Relaxed surfaces of Ba3MgRu2O9 (P63/mmc)

Miller indices refer to the conventional cell with roughly a = 5.8 Å, c = 14.1 Å. A slab's termination, or an adsorbate's site, needn't be the most stable one. Unless it was free, the lattice is the bulk crystal's, which may come from another functional.

A (10-10) slab with CH3 added as an adsorbate (Ba24CH3Mg8O72Ru16, net moment 1 μB), relaxed in RPBE with the first 64 atoms held:
124
Lattice="11.7685 0 0 0 14.4408 0 0 0 25.9918" pbc="T T F"
O 2.942 10.874 6.801
O 8.826 10.874 6.801
Ba 0 11.131 6.872
Ba 5.884 11.131 6.872
Mg 0 7.38 7.144
Mg 5.884 7.38 7.144
O 1.562 8.393 7.296
O 4.322 8.393 7.296
O 7.446 8.393 7.296
O 10.206 8.393 7.296
O 1.542 13.209 7.675
O 4.343 13.209 7.675
O 7.426 13.209 7.675
O 10.227 13.209 7.675
Ru 2.942 9.43 8.19
Ru 8.826 9.43 8.19
O 0 5.897 8.304
O 5.884 5.897 8.304
Ru 2.942 12.175 8.347
Ru 8.826 12.175 8.347
Ba 2.942 1.083 8.47
Ba 8.826 1.083 8.47
O 0 1.258 8.528
O 5.884 1.258 8.528
Ba 2.942 5.919 8.532
Ba 8.826 5.919 8.532
O 1.595 10.693 9.038
O 4.289 10.693 9.038
O 7.48 10.693 9.038
O 10.173 10.693 9.038
O 1.389 3.608 9.311
O 4.495 3.608 9.311
O 7.273 3.608 9.311
O 10.379 3.608 9.311
O 2.942 8.325 9.822
O 8.826 8.325 9.822
Ru 0 2.32 10.021
Ru 5.884 2.32 10.021
Ru 0 4.907 10.022
Ru 5.884 4.907 10.022
O 2.942 13.16 10.078
O 8.826 13.16 10.078
Ba 0 13.27 10.085
Ba 5.884 13.27 10.085
Ba 0 8.594 10.191
Ba 5.884 8.594 10.191
O 1.41 6.029 10.771
O 4.475 6.029 10.771
O 7.294 6.029 10.771
O 10.359 6.029 10.771
O 1.424 1.249 10.905
O 4.46 1.249 10.905
O 7.309 1.249 10.905
O 10.344 1.249 10.905
O 0 3.708 11.634
O 5.884 3.708 11.634
Mg 2.942 7.221 11.7
Mg 8.826 7.221 11.7
Ba 2.942 10.832 11.698
Ba 8.826 10.832 11.698
Mg 2.942 0 11.792
Mg 8.826 0 11.792
Ba 2.942 3.611 11.794
Ba 8.826 3.611 11.794
O 5.871 10.921 11.855
O 11.752 10.898 11.855
O 1.444 8.409 12.643
O 4.469 8.468 12.57
O 7.32 8.466 12.584
O 10.348 8.452 12.674
O 1.39 13.246 12.697
O 7.287 13.223 12.687
O 4.464 13.25 12.715
O 10.366 13.302 12.729
Ba 0.014 1.37 13.292
Ba 5.892 1.376 13.298
O 3.044 5.9 13.408
O 8.889 5.924 13.409
Ba 5.911 6.017 13.392
Ba 0.042 6.062 13.403
Ru 11.751 9.621 13.411
Ru 5.88 9.541 13.459
Ru 5.873 12.133 13.462
Ru 11.74 12.143 13.482
O 2.848 1.079 13.694
O 8.705 1.085 13.693
O 1.389 10.835 14.128
O 10.309 10.89 14.137
O 4.492 10.822 14.182
O 7.251 10.828 14.189
O 1.639 3.534 14.411
O 7.512 3.544 14.417
O 4.312 3.349 14.533
O 10.179 3.362 14.516
O 5.889 8.461 14.948
Ba 3.028 8.271 14.965
Ba 8.735 8.284 14.991
Ba 2.896 13.103 14.951
Ba 8.777 13.102 14.959
Ru 3.004 4.926 15.149
Ru 8.881 4.942 15.145
O 0.032 8.511 15.142
O 0.014 13.123 15.205
O 5.895 13.156 15.162
Ru 2.854 2.181 15.325
Ru 8.731 2.188 15.32
O 4.424 5.939 15.816
O 1.626 6.008 15.8
O 7.499 6.01 15.814
O 10.299 5.957 15.807
O 1.242 1.404 16.14
O 7.129 1.409 16.154
Mg 5.722 0.188 16.336
Mg 11.606 0.184 16.338
O 3.982 0.919 16.294
O 9.875 0.933 16.278
C 11.753 9.126 16.406
H 10.865 9.781 16.548
Ba 0.083 3.927 16.637
H 0.845 9.809 16.582
O 2.918 3.636 16.705
O 8.812 3.646 16.697
Ba 5.973 3.94 16.661
H 11.748 8.347 17.189

A (10-10) slab with CH3 added as an adsorbate (Ba24CH3Mg8O72Ru16, net moment 0.9 μB), relaxed in RPBE with the first 64 atoms held:
124
Lattice="11.7685 0 0 0 14.4408 0 0 0 25.9918" pbc="T T F"
O 2.942 10.874 6.801
O 8.826 10.874 6.801
Ba 0 11.131 6.872
Ba 5.884 11.131 6.872
Mg 0 7.38 7.144
Mg 5.884 7.38 7.144
O 1.562 8.393 7.296
O 4.322 8.393 7.296
O 7.446 8.393 7.296
O 10.206 8.393 7.296
O 1.542 13.209 7.675
O 4.343 13.209 7.675
O 7.426 13.209 7.675
O 10.227 13.209 7.675
Ru 2.942 9.43 8.19
Ru 8.826 9.43 8.19
O 0 5.897 8.304
O 5.884 5.897 8.304
Ru 2.942 12.175 8.347
Ru 8.826 12.175 8.347
Ba 2.942 1.083 8.47
Ba 8.826 1.083 8.47
O 0 1.258 8.528
O 5.884 1.258 8.528
Ba 2.942 5.919 8.532
Ba 8.826 5.919 8.532
O 1.595 10.693 9.038
O 4.289 10.693 9.038
O 7.48 10.693 9.038
O 10.173 10.693 9.038
O 1.389 3.608 9.311
O 4.495 3.608 9.311
O 7.273 3.608 9.311
O 10.379 3.608 9.311
O 2.942 8.325 9.822
O 8.826 8.325 9.822
Ru 0 2.32 10.021
Ru 5.884 2.32 10.021
Ru 0 4.907 10.022
Ru 5.884 4.907 10.022
O 2.942 13.16 10.078
O 8.826 13.16 10.078
Ba 0 13.27 10.085
Ba 5.884 13.27 10.085
Ba 0 8.594 10.191
Ba 5.884 8.594 10.191
O 1.41 6.029 10.771
O 4.475 6.029 10.771
O 7.294 6.029 10.771
O 10.359 6.029 10.771
O 1.424 1.249 10.905
O 4.46 1.249 10.905
O 7.309 1.249 10.905
O 10.344 1.249 10.905
O 0 3.708 11.634
O 5.884 3.708 11.634
Mg 2.942 7.221 11.7
Mg 8.826 7.221 11.7
Ba 2.942 10.832 11.698
Ba 8.826 10.832 11.698
Mg 2.942 0 11.792
Mg 8.826 0 11.792
Ba 2.942 3.611 11.794
Ba 8.826 3.611 11.794
O 5.876 10.933 11.859
O 11.744 10.928 11.856
O 1.423 8.484 12.565
O 4.469 8.484 12.567
O 7.32 8.47 12.586
O 10.343 8.471 12.587
O 1.397 13.236 12.693
O 7.286 13.234 12.695
O 4.467 13.269 12.736
O 10.347 13.258 12.734
Ba 0.023 1.357 13.289
Ba 5.878 1.372 13.293
O 8.887 5.927 13.409
Ba 0.077 6.04 13.42
Ba 5.876 6.038 13.404
O 2.96 6 13.483
Ru 5.896 9.547 13.463
Ru 11.765 9.541 13.466
Ru 5.881 12.137 13.469
Ru 11.761 12.125 13.465
O 8.705 1.067 13.705
O 2.811 1.161 13.653
O 1.386 10.828 14.169
O 4.501 10.828 14.185
O 7.274 10.833 14.182
O 10.378 10.825 14.195
O 7.508 3.529 14.432
O 4.345 3.405 14.499
O 10.162 3.356 14.482
O 1.574 3.625 14.5
Ba 3.013 8.335 14.928
O 5.888 8.467 14.948
Ba 8.852 8.295 15.003
O 0.015 8.464 14.951
Ba 2.902 13.148 14.952
Ba 8.794 13.089 14.964
Ru 8.879 4.949 15.131
Ru 3.065 4.838 15.221
O 0.025 13.128 15.178
O 5.918 13.144 15.177
Ru 8.735 2.178 15.317
Ru 2.856 2.26 15.319
O 10.325 5.925 15.796
O 7.508 6.013 15.818
O 4.398 5.944 15.863
O 1.272 1.397 16.141
O 1.631 6.092 16.069
O 4.012 0.937 16.193
O 7.169 1.387 16.197
Mg 5.733 0.191 16.33
Mg 11.648 0.165 16.334
O 9.948 0.982 16.279
Ba 11.699 3.752 16.646
O 8.834 3.646 16.692
Ba 5.998 3.921 16.67
O 3.003 3.589 16.802
C 1.746 6.458 17.427
H 2.672 7.037 17.639
H 0.872 7.071 17.713
H 1.818 5.585 18.111
